Relaxed point defects in ScInO3 (R-3)

Each is one defect in a periodic cell, named by the atoms that it adds and removes. Nearby atoms may have rearranged, and its site needn't be the most stable one. Unless it was free, the lattice is the bulk crystal's, which may come from another functional.

Sc in place of one O atom (In12O35Sc13, charge +2, atomic moments summing to 0.9 μB), loosely relaxed in r2SCAN:
60
Lattice="-2.7092 7.8207 -4.8025 -5.4183 6.2565 4.8025 5.4183 6.2565 4.8025" pbc="T T T"
O -3.834 9.336 -3.528
Sc -2.738 7.796 -2.731
O -1.868 9.173 -1.284
O -4.676 11.105 -1.266
O -1.972 6.397 -1.226
O 0.727 11.026 -1.182
In -2.726 10.93 -0.572
In -0.087 6.208 -0.36
In -2.722 7.806 0.337
In -5.452 12.475 0.327
In 0.197 3.038 0.589
In -0.022 12.521 0.552
O -3.638 9.56 1.068
O -1.077 10.81 1.094
O -3.466 12.436 1.082
O -0.834 4.882 1.231
O 1.687 6.133 1.201
O -3.823 6.191 1.195
O -0.78 7.671 1.23
O -6.527 10.898 1.244
O 1.922 12.325 1.25
O -6.252 14.246 1.236
O -3.878 15.641 1.242
O 1.854 9.554 1.254
O -0.882 14.272 1.271
Sc -2.708 4.673 2.056
Sc -5.451 9.359 2.147
Sc 0.017 9.362 2.109
Sc -2.741 14.096 2.084
Sc -2.743 10.949 2.263
Sc 2.752 4.777 2.526
Sc -0.047 6.263 2.704
Sc 2.713 10.92 2.739
Sc -0.03 15.631 2.738
Sc -5.391 15.523 2.774
O -1.894 6.063 3.545
O -4.63 7.935 3.495
O -4.465 10.825 3.513
O 1.081 14.095 3.544
O 0.781 7.957 3.583
O -1.724 9.473 3.604
O 3.862 9.465 3.634
O 0.798 10.745 3.583
O -1.975 12.536 3.586
O -4.336 14.043 3.602
O -1.925 15.432 3.582
O 1.074 4.8 3.668
O 3.638 6.108 3.725
In -2.753 7.737 4.431
In 0.023 12.529 4.433
In 2.752 7.878 4.486
In -2.723 17.203 4.469
Sc -2.747 10.901 4.785
In 0.028 9.352 5.174
In -2.721 14.11 5.176
O 1.914 9.22 6.042
O -0.964 11.092 5.993
O -0.802 13.904 6.023
Sc 0.038 12.518 7.488
O 1.067 10.963 8.358

Sc in place of one O atom (In12O35Sc13, charge +4, atomic moments summing to 0.6 μB), loosely relaxed in r2SCAN:
60
Lattice="-2.7092 7.8207 -4.8025 -5.4183 6.2565 4.8025 5.4183 6.2565 4.8025" pbc="T T T"
Sc -2.797 7.801 -2.796
O 0.689 10.95 -1.362
O -1.921 6.46 -1.302
O -1.73 9.273 -1.308
O -4.668 11.106 -1.286
In 0 6.217 -0.442
In -2.781 10.987 -0.446
Sc -0.024 9.435 -0.062
In 0.033 3.131 0.297
In -2.764 7.805 0.29
In -5.432 12.496 0.257
In -0.051 12.6 0.367
O -6.382 14.3 0.948
O -0.81 4.924 1.135
O -3.511 9.595 1.148
O 1.68 9.555 1.141
O 1.887 12.346 1.146
O -1.097 1.556 1.194
O -3.804 6.252 1.214
O 1.62 6.263 1.151
O -0.746 7.873 1.158
O -0.985 10.822 1.157
O -6.564 10.931 1.163
O -3.496 12.39 1.17
O -0.864 14.301 1.208
Sc -2.689 4.693 1.994
Sc -5.424 9.419 2.008
Sc -2.699 14.092 2.031
Sc 2.738 4.853 2.137
Sc -5.467 15.559 2.158
Sc 0.037 6.242 2.634
Sc 0.018 9.412 2.566
Sc -2.748 10.994 2.637
Sc 2.741 10.992 2.675
Sc -0.027 15.658 2.695
O 1.11 4.721 3.524
O -1.819 6.019 3.456
O -4.638 8.03 3.479
O 3.805 9.445 3.507
O -4.56 10.774 3.511
O -1.96 12.705 3.501
O 1.103 14.126 3.516
O -4.507 14.251 3.486
O -1.956 15.486 3.522
O 3.535 6.082 3.554
O 0.749 7.919 3.655
O -1.665 9.546 3.695
O 0.914 10.793 3.697
In -2.676 7.764 4.045
In 2.727 7.876 4.436
In -0.022 12.548 4.422
In -2.702 17.277 4.359
In -2.66 14.102 5.116
In 0.001 9.422 5.379
O -1.154 7.741 5.816
O 1.943 9.225 6.021
O -0.873 11.181 6.037
O -0.768 13.955 5.974
Sc 0.024 12.553 7.476
O 1.097 11 8.279

In in place of one O atom (In13O35Sc12, charge +1), loosely relaxed in r2SCAN:
60
Lattice="-2.7092 7.8207 -4.8025 -5.4183 6.2565 4.8025 5.4183 6.2565 4.8025" pbc="T T T"
Sc -2.715 7.773 -2.705
O -1.971 6.4 -1.257
O -1.853 9.195 -1.305
O -4.651 11.053 -1.293
O 0.785 11.085 -1.221
In -2.689 10.961 -0.533
In -0.079 6.262 -0.393
In -2.711 7.843 0.355
In -5.41 12.446 0.366
In 0.006 12.542 0.512
In -0.327 2.973 0.711
O -3.569 9.616 1.113
O -1.038 10.852 1.103
O -3.426 12.412 1.093
O -1.015 5.055 1.181
O 1.668 6.12 1.198
O -3.774 6.255 1.247
O -0.747 7.703 1.173
O 1.901 9.523 1.242
O -0.949 14.237 1.229
O -6.238 14.288 1.201
O -3.845 15.613 1.204
O -6.506 10.895 1.257
O 1.933 12.304 1.257
O 1.383 15.343 1.274
Sc -2.773 4.677 2.09
Sc 0.04 9.355 2.069
Sc -2.752 14.086 2.085
Sc -5.389 9.386 2.155
Sc -2.616 11.008 2.409
Sc 2.952 4.906 2.464
Sc -0.017 6.223 2.639
Sc 2.712 10.905 2.74
Sc -5.376 15.597 2.726
Sc -0.059 15.575 2.761
O -1.645 9.387 3.45
O -4.468 10.957 3.375
O -4.482 8.006 3.481
O -1.921 12.632 3.535
O 1.163 4.778 3.569
O -1.813 5.947 3.576
O 0.719 7.939 3.553
O 3.811 9.394 3.63
O 0.82 10.746 3.582
O -4.358 14.109 3.576
O 1.084 14.077 3.601
O -1.938 15.441 3.584
O 3.705 6.176 3.744
In -2.613 7.64 4.345
In 2.595 7.828 4.46
In 0.005 12.504 4.487
In -2.702 17.198 4.48
In -3.385 10.214 5.035
In -2.694 14.048 5.146
In -0.053 9.414 5.16
O 1.884 9.212 6.031
O -0.715 11.19 6.119
O -0.782 13.946 6.061
Sc 0.123 12.594 7.541
O 1.102 11 8.438

In in place of one O atom (In13O35Sc12, charge +3), loosely relaxed in r2SCAN:
60
Lattice="-2.7092 7.8207 -4.8025 -5.4183 6.2565 4.8025 5.4183 6.2565 4.8025" pbc="T T T"
O -3.843 9.333 -3.516
Sc -2.719 7.795 -2.737
O -1.862 9.198 -1.316
O -4.67 11.09 -1.263
O -1.968 6.404 -1.243
O 0.744 11.066 -1.178
In -2.717 10.946 -0.572
In -0.082 6.258 -0.382
In -2.737 7.808 0.317
In -5.443 12.468 0.335
In -0.044 3.027 0.412
In -0.009 12.496 0.62
O -3.617 9.571 1.073
O -1.078 10.795 1.098
O -3.446 12.442 1.072
O -0.817 4.859 1.194
O -3.82 6.19 1.21
O -0.793 7.649 1.219
O 1.863 9.537 1.247
O -6.527 10.9 1.234
O -6.242 14.3 1.198
O -3.883 15.653 1.225
O 1.705 6.148 1.252
O 1.945 12.313 1.257
O -0.881 14.254 1.282
Sc -2.707 4.654 2.056
Sc 0.024 9.338 2.095
Sc -5.445 9.379 2.075
Sc -2.749 14.106 2.084
Sc -2.718 10.981 2.269
Sc 2.86 4.905 2.633
Sc -0.016 6.233 2.677
Sc 2.698 10.922 2.734
Sc -5.374 15.56 2.777
Sc -0.028 15.614 2.758
O -4.506 10.883 3.43
O -1.852 5.995 3.525
O 1.069 14.064 3.546
O 0.746 7.939 3.588
O -4.58 8.003 3.551
O 3.839 9.414 3.607
O -1.729 9.46 3.563
O 0.792 10.737 3.579
O -2.029 12.47 3.621
O -4.335 14.079 3.593
O -1.917 15.413 3.588
O 1.129 4.795 3.66
O 3.731 6.153 3.812
In -2.661 7.671 4.369
In -0.024 12.501 4.439
In 2.679 7.854 4.5
In -2.71 17.194 4.465
In -2.976 10.587 4.964
In 0.02 9.374 5.172
In -2.706 14.078 5.167
O 1.906 9.208 6.045
O -0.988 11.088 6.014
O -0.783 13.895 6.039
Sc 0.113 12.564 7.509
O 1.083 10.972 8.361

In in place of one O atom (In13O35Sc12, charge +5), loosely relaxed in r2SCAN:
60
Lattice="-2.7092 7.8207 -4.8025 -5.4183 6.2565 4.8025 5.4183 6.2565 4.8025" pbc="T T T"
O -3.83 9.364 -3.537
Sc -2.711 7.821 -2.765
O -1.85 9.201 -1.323
O -4.704 11.098 -1.259
O -1.96 6.396 -1.243
O 0.72 11.025 -1.164
O -1.585 12.596 -1.128
In -2.746 10.937 -0.643
In -0.1 6.228 -0.351
In -0.217 3.062 0.224
In -2.704 7.815 0.304
In -5.46 12.484 0.336
In -0.04 12.45 0.681
O -3.671 9.54 1.049
O -1.122 10.74 1.103
O -3.485 12.41 1.1
O -0.759 4.802 1.22
O -3.814 6.217 1.227
O -0.778 7.625 1.233
O 1.819 9.569 1.239
O -6.526 10.907 1.247
O -6.225 14.335 1.209
O 1.768 6.115 1.276
O 1.934 12.321 1.256
O -0.883 14.247 1.272
O -3.923 15.683 1.259
Sc -5.496 9.341 2.007
Sc -2.715 4.657 2.065
Sc 0.022 9.326 2.118
Sc -2.743 14.093 2.069
Sc -2.78 10.9 2.185
Sc 2.868 4.867 2.695
Sc -0.017 6.218 2.704
Sc 2.665 10.941 2.717
Sc -0.031 15.627 2.745
Sc -5.341 15.476 2.864
O -1.846 5.988 3.526
O 3.75 9.347 3.492
O -1.91 12.536 3.514
O 1.116 14.111 3.524
O 0.7 7.926 3.602
O -4.59 8.029 3.623
O 0.764 10.731 3.594
O -4.287 13.981 3.628
O -1.935 15.439 3.573
O -1.794 9.485 3.668
O -4.463 10.751 3.671
O 3.735 6.128 3.822
In -2.645 7.663 4.372
In 0.088 12.553 4.418
In 2.628 7.795 4.49
In -2.723 17.224 4.45
In -2.663 11.059 4.779
In 0.036 9.353 5.205
In -2.704 14.165 5.18
O 1.935 9.213 6.021
O -0.786 13.867 6.011
O -0.986 11.064 6.061
Sc 0.117 12.575 7.535
O 1.081 10.984 8.353

In in place of one O atom (In13O35Sc12, charge -1), loosely relaxed in r2SCAN:
60
Lattice="-2.7092 7.8207 -4.8025 -5.4183 6.2565 4.8025 5.4183 6.2565 4.8025" pbc="T T T"
Sc -2.687 7.779 -2.679
O -1.847 9.199 -1.285
O -4.658 10.964 -1.253
O -1.909 6.407 -1.22
O 0.757 11.123 -1.226
In -2.69 10.956 -0.498
In 0.003 6.217 -0.349
In -2.695 7.822 0.378
In -5.41 12.378 0.415
In 0.024 12.554 0.454
In -0.295 2.966 0.711
O -1.051 10.898 1.078
O -3.437 12.406 1.136
O -1.014 5.073 1.179
O -3.551 9.581 1.188
O 1.894 9.571 1.242
O -0.947 14.221 1.23
O -3.765 6.25 1.323
O 1.618 6.274 1.272
O -0.772 7.756 1.252
O -6.506 10.849 1.269
O 1.948 12.327 1.253
O -6.225 14.159 1.284
O 1.382 15.306 1.285
O -3.721 15.629 1.376
Sc -2.759 4.635 2.106
Sc 0.037 9.437 2.106
Sc -2.737 14.082 2.12
Sc -5.401 9.328 2.192
Sc 2.798 4.941 2.372
Sc -2.618 11.051 2.472
Sc -0.04 6.267 2.661
Sc 2.75 10.939 2.746
Sc -5.354 15.602 2.669
Sc -0.046 15.527 2.771
O -4.892 7.913 3.54
O -1.412 9.837 3.498
O -4.43 10.843 3.474
O 1.105 4.799 3.58
O -1.757 5.74 3.617
O 0.702 7.971 3.594
O 0.963 10.791 3.648
O -1.916 12.696 3.557
O 1.106 14.045 3.634
O -4.363 14.11 3.607
O -1.907 15.455 3.626
O -1.602 18.799 3.644
O 3.618 6.153 3.73
O 3.755 9.431 3.655
In -2.741 7.443 4.16
In 2.604 7.839 4.474
In -0.006 12.47 4.495
In -2.731 17.2 4.469
In -3.191 9.791 5.031
In -0.057 9.387 5.182
In -2.702 14.088 5.16
O -0.793 13.921 6.023
O 1.89 9.187 6.065
O -0.765 11.175 6.097
Sc 0.019 12.506 7.527

In in place of one O atom (In13O35Sc12, charge +2, atomic moments summing to 0.8 μB), loosely relaxed in r2SCAN:
60
Lattice="-2.7092 7.8207 -4.8025 -5.4183 6.2565 4.8025 5.4183 6.2565 4.8025" pbc="T T T"
O -3.942 9.22 -3.515
Sc -2.722 7.783 -2.719
O -1.86 9.182 -1.302
O -4.668 11.077 -1.275
O -1.966 6.399 -1.243
O 0.757 11.063 -1.192
In -2.706 10.948 -0.588
In -0.075 6.25 -0.383
In -2.724 7.817 0.337
In -5.435 12.461 0.339
In -0.098 2.983 0.552
In -0.002 12.521 0.587
O -3.604 9.588 1.078
O -1.058 10.821 1.09
O -3.444 12.439 1.066
O -0.888 4.934 1.19
O -3.794 6.212 1.221
O 1.69 6.157 1.24
O -0.772 7.676 1.205
O -6.517 10.895 1.245
O -6.246 14.288 1.2
O -3.874 15.634 1.209
O 1.879 9.534 1.251
O 1.94 12.308 1.262
O -0.916 14.241 1.277
Sc -2.726 4.663 2.065
Sc -5.42 9.376 2.123
Sc 0.03 9.35 2.091
Sc -2.763 14.099 2.088
Sc -2.691 10.995 2.283
Sc 2.872 4.891 2.583
Sc -0.022 6.241 2.663
Sc 2.711 10.913 2.742
Sc -5.384 15.573 2.752
Sc -0.045 15.595 2.76
O -4.479 10.914 3.403
O -1.851 5.995 3.539
O -4.563 7.988 3.519
O -1.706 9.437 3.498
O 1.129 4.796 3.631
O 0.736 7.948 3.585
O 3.841 9.416 3.634
O 0.807 10.741 3.58
O -1.999 12.512 3.592
O -4.351 14.092 3.586
O 1.072 14.064 3.57
O -1.933 15.417 3.589
O 3.715 6.161 3.786
In -2.674 7.671 4.363
In 2.655 7.847 4.487
In -0.014 12.502 4.459
In -2.711 17.194 4.475
In -3.036 10.498 4.945
In 0.003 9.39 5.174
In -2.703 14.069 5.164
O 1.898 9.206 6.045
O -0.782 13.923 6.045
O -0.854 11.147 6.056
Sc 0.104 12.556 7.508
O 1.088 10.972 8.389

In in place of one O atom (In13O35Sc12, charge +4, atomic moments summing to 0.6 μB), loosely relaxed in r2SCAN:
60
Lattice="-2.7092 7.8207 -4.8025 -5.4183 6.2565 4.8025 5.4183 6.2565 4.8025" pbc="T T T"
O -3.827 9.357 -3.528
Sc -2.717 7.807 -2.752
O -1.858 9.194 -1.316
O -4.686 11.096 -1.261
O -1.969 6.401 -1.244
O 0.734 11.042 -1.165
In -2.73 10.941 -0.612
In -0.102 6.256 -0.365
In -0.118 3.056 0.298
In -2.726 7.812 0.31
In -5.455 12.479 0.331
In -0.018 12.475 0.649
O -3.647 9.562 1.055
O -1.098 10.771 1.096
O -3.467 12.433 1.084
O -0.781 4.829 1.204
O -3.816 6.204 1.221
O -0.792 7.638 1.23
O 1.843 9.55 1.241
O -6.525 10.908 1.24
O -6.235 14.322 1.2
O -3.893 15.667 1.245
O 1.729 6.14 1.269
O 1.944 12.317 1.252
O -0.88 14.247 1.282
Sc -5.474 9.365 2.036
Sc -2.711 4.655 2.06
Sc 0.022 9.332 2.105
Sc -2.746 14.105 2.079
Sc -2.746 10.947 2.207
Sc 2.862 4.874 2.664
Sc -0.015 6.229 2.694
Sc 2.679 10.933 2.725
Sc -0.025 15.62 2.75
Sc -5.36 15.519 2.818
O -1.851 5.996 3.527
O -4.508 10.812 3.539
O 1.084 14.079 3.535
O 0.729 7.933 3.595
O -4.58 8.024 3.59
O 3.794 9.383 3.55
O -1.753 9.465 3.603
O 0.776 10.737 3.582
O -2.004 12.46 3.61
O -4.314 14.031 3.607
O -1.92 15.414 3.586
O 1.128 4.787 3.671
O 3.732 6.135 3.817
In -2.648 7.676 4.375
In 0.02 12.52 4.437
In 2.661 7.826 4.497
In -2.71 17.203 4.457
In -2.813 10.83 4.88
In 0.035 9.365 5.184
In -2.705 14.111 5.177
O 1.921 9.209 6.035
O -0.973 11.08 6.04
O -0.783 13.882 6.031
Sc 0.114 12.569 7.525
O 1.082 10.976 8.355
